Relaxed structures: Ca3Al3Si2TaO14

One point defect at a time was put into Ca3Al3Si2TaO14: O vacancy (next to 1 Al and 1 Si); Ca vacancy. The perfect cell has 46 atoms. Its lattice was held, and the atoms relaxed.

Ca3Al3Si2TaO14 (P321), relaxed in r2SCAN (our DFT code):
{"group": "P321", "cell": {"a": 8.021, "c": 4.908}, "sites": [["Al", "3f", 0, 0.2573, 0.5], ["Ca", "3e", 0, 0.5769, 0], ["O", "2d", "1/3", "2/3", 0.2184], ["O", "6g", 0.0918, 0.8649, 0.2413], ["O", "6g", 0.1551, 0.4719, 0.68], ["Si", "2d", "1/3", "2/3", 0.544], ["Ta", "1a", 0, 0, 0]]}

Ca3Al3Si2TaO14 (P321), relaxed in SG4 (VASP):
{"group": "P321", "cell": {"a": 7.993, "c": 4.92}, "sites": [["Al", "3f", 0, 0.746, 0.5], ["Ca", "3e", 0, 0.4245, 0], ["O", "2d", "1/3", "2/3", 0.7829], ["O", "6g", 0.0878, 0.2269, 0.7579], ["O", "6g", 0.1541, 0.6837, 0.3181], ["Si", "2d", "1/3", "2/3", 0.4561], ["Ta", "1a", 0, 0, 0]]}

A neutral O vacancy (next to 1 Al and 1 Si) in Ca3Al3Si2TaO14 (P321), 46-atom cell, relaxed in r2SCAN (our DFT code):
45
Lattice="8.0213 0 0 -4.0107 6.9467 0 0 0 9.817" pbc="T T T"
Ta 0.056 0.012 0.044
Ca 5.643 3.947 0.06
O 0.045 4.666 1.025
O 0.103 1.627 1.189
O -2.547 6.167 1.161
O 2.646 6.235 1.209
O 5.36 1.948 1.524
O 3.386 3.592 1.539
Si 3.863 2.149 2.246
Al 2.229 0.209 2.433
Al 6.878 1.777 2.439
Al 2.969 5.047 2.471
Si -0.021 4.649 2.627
O -0.871 3.366 3.199
O 1.474 4.592 3.309
O -0.715 5.991 3.268
O 1.285 0.952 3.735
O 4.147 5.347 3.737
O 6.563 0.661 3.758
O 4.012 2.331 3.853
Ca 5.632 3.967 4.92
Ta -4 6.944 4.892
Ca 4.641 0.029 4.956
Ca 1.751 2.914 4.975
O -0.002 4.618 5.961
O 0.182 1.571 6.104
O -2.731 6.011 6.102
O 2.573 6.31 6.099
O 3.129 1.13 6.471
O 5.508 2.161 6.504
O 3.417 3.693 6.52
Si 4.02 2.314 7.177
Al 2.053 0.032 7.361
Al -1.012 1.784 7.381
Al 3.01 5.192 7.387
Si -0.01 4.652 7.558
O 1.495 4.769 8.227
O -0.815 5.921 8.211
O -0.663 3.305 8.252
O 6.609 0.622 8.649
O 1.282 0.977 8.642
O 4.211 5.366 8.679
O 4.021 2.281 8.773
Ca 1.594 3.028 9.805
Ca 0.697 6.904 9.802

A neutral O vacancy (next to 1 Al and 1 Si) in Ca3Al3Si2TaO14 (P321), 46-atom cell, relaxed in PBEsol (our DFT code):
45
Lattice="7.9849 0 0 -3.9925 6.9151 0 0 0 9.8266" pbc="T T T"
Ta 0.06 0.009 0.044
Ca 5.632 3.934 0.063
O 0.052 4.647 1.021
O 0.142 1.621 1.195
O -2.54 6.107 1.158
O 2.623 6.24 1.22
O 5.342 1.938 1.506
O 3.372 3.587 1.522
Si 3.845 2.142 2.241
Al 2.198 0.217 2.425
Al 6.858 1.747 2.437
Al 2.962 5.038 2.477
Si -0.025 4.63 2.632
O -0.879 3.343 3.211
O 1.473 4.569 3.329
O -0.717 5.979 3.281
O 1.261 0.974 3.737
O 4.155 5.32 3.743
O 6.512 0.635 3.761
O 3.994 2.324 3.857
Ca 5.606 3.939 4.927
Ta -3.985 6.91 4.896
Ca 4.611 0.028 4.96
Ca 1.749 2.903 4.982
O -0.007 4.593 5.964
O 0.216 1.559 6.117
O -2.741 5.953 6.113
O 2.543 6.31 6.107
O 3.11 1.114 6.457
O 5.495 2.152 6.499
O 3.394 3.684 6.516
Si 4 2.301 7.184
Al 2.019 0.033 7.365
Al -0.994 1.757 7.392
Al 3.008 5.192 7.395
Si -0.011 4.632 7.57
O 1.498 4.748 8.249
O -0.818 5.906 8.232
O -0.666 3.283 8.279
O 1.255 1.001 8.644
O 6.567 0.582 8.651
O 4.223 5.337 8.689
O 3.997 2.261 8.788
Ca 1.596 3.017 9.81
Ca 0.689 6.873 9.811

A neutral O vacancy (next to 1 Al and 1 Si) in Ca3Al3Si2TaO14 (P321), 46-atom cell, relaxed in SG4 (VASP):
45
Lattice="7.993 0 0 -3.9965 6.9222 0 0 0 9.8409" pbc="T T T"
Ta 0.058 0.009 0.045
Ca 5.629 3.926 0.058
O 0.053 4.649 1.021
O 0.138 1.622 1.198
O -2.541 6.116 1.16
O 2.626 6.241 1.222
O 5.349 1.939 1.516
O 3.379 3.591 1.533
Si 3.848 2.143 2.248
Al 2.196 0.217 2.427
Al 6.867 1.749 2.443
Al 2.966 5.046 2.481
Si -0.023 4.634 2.633
O -0.87 3.343 3.215
O 1.475 4.582 3.331
O -0.724 5.982 3.278
O 1.262 0.974 3.739
O 4.158 5.324 3.748
O 6.521 0.636 3.765
O 3.996 2.321 3.866
Ca 5.617 3.943 4.934
Ta -3.988 6.917 4.902
Ca 4.612 0.028 4.966
Ca 1.75 2.91 4.988
O -0.005 4.599 5.972
O 0.213 1.561 6.125
O -2.739 5.965 6.119
O 2.548 6.314 6.116
O 3.111 1.119 6.476
O 5.5 2.15 6.511
O 3.402 3.69 6.528
Si 4.006 2.306 7.196
Al 2.019 0.033 7.377
Al -0.995 1.756 7.401
Al 3.011 5.198 7.405
Si -0.012 4.636 7.58
O -0.821 5.91 8.239
O -0.665 3.283 8.283
O 1.5 4.755 8.255
O 6.573 0.59 8.665
O 1.26 1.001 8.657
O 4.223 5.345 8.698
O 4.007 2.271 8.802
Ca 1.596 3.023 9.83
Ca 0.682 6.879 9.83

A neutral O vacancy (next to 1 Al and 1 Si) in Ca3Al3Si2TaO14 (P321), 46-atom cell, relaxed in r2SCAN+rVV10 (our DFT code):
45
Lattice="7.9796 0 0 -3.9898 6.9105 0 0 0 9.8057" pbc="T T T"
Ta 0.056 0.011 0.043
Ca 5.623 3.92 0.065
O 0.044 4.642 1.026
O 0.121 1.622 1.189
O -2.534 6.12 1.159
O 2.623 6.213 1.211
O 5.338 1.933 1.515
O 3.377 3.581 1.531
Si 3.845 2.138 2.24
Al 2.208 0.211 2.426
Al 6.849 1.756 2.435
Al 2.959 5.028 2.469
Si -0.023 4.624 2.627
O -0.862 3.338 3.203
O 1.47 4.577 3.312
O -0.724 5.959 3.273
O 6.517 0.642 3.748
O 1.266 0.965 3.724
O 4.144 5.317 3.729
O 3.993 2.318 3.847
Ca 5.612 3.94 4.916
Ta -3.98 6.906 4.884
Ca 4.606 0.028 4.951
Ca 1.744 2.909 4.968
O -0.005 4.593 5.955
O 0.195 1.564 6.099
O -2.722 5.967 6.097
O 2.55 6.287 6.093
O 3.103 1.124 6.456
O 5.484 2.143 6.491
O 3.402 3.681 6.505
Si 3.998 2.303 7.166
Al 2.031 0.033 7.353
Al -1.002 1.767 7.374
Al 2.999 5.174 7.379
Si -0.011 4.629 7.553
O -0.66 3.284 8.25
O 1.491 4.748 8.224
O -0.818 5.893 8.208
O 6.565 0.605 8.636
O 1.267 0.988 8.628
O 4.204 5.335 8.667
O 3.995 2.269 8.762
Ca 1.597 3.018 9.794
Ca 0.679 6.869 9.796

A neutral Ca vacancy in Ca3Al3Si2TaO14 (P321), 46-atom cell, spin-polarized, relaxed in PBEsol (our DFT code):
45
Lattice="7.9849 0 0 -3.9925 6.9151 0 0 0 9.8266" pbc="T T T"
Ca 5.63 3.978 0.035
Ca 0.583 6.76 0.025
Ta 0.003 0.101 0.061
O -2.675 6.074 1.132
O 0.19 1.587 1.227
O -0.277 4.765 1.161
O 2.544 6.295 1.161
O 3.504 3.672 1.494
O 5.569 2.228 1.629
O 3.313 0.975 1.655
Si 4.043 2.323 2.229
Al 2.984 5.084 2.379
Al 2.101 0.008 2.479
Al -0.982 1.762 2.528
Si -0.044 4.607 2.751
O 1.502 4.699 3.288
O -0.606 3.235 3.449
O -0.896 5.814 3.481
O 6.485 0.578 3.74
O 1.24 0.961 3.683
O 4.189 5.35 3.664
O 3.953 2.397 3.853
Ca 1.751 2.902 4.875
Ca 5.68 3.971 4.903
Ta 3.98 6.887 4.884
Ca 0.639 6.869 4.981
O 0.191 1.61 5.955
O 0.012 4.736 6.004
O -2.723 5.935 6.043
O 2.59 6.246 6.128
O 5.564 2.085 6.381
O 3.156 1.035 6.497
O 3.357 3.588 6.641
Si 4.113 2.213 7.121
Al 1.952 0.01 7.325
Al -0.862 1.755 7.39
Al 2.897 5.104 7.464
Si -0.083 4.69 7.622
O -0.808 3.341 8.169
O 0.873 0.987 8.337
O 1.371 4.927 8.309
O -0.999 5.894 8.311
O 6.403 0.712 8.678
O 4.384 2.078 8.736
O 4.117 5.376 8.7
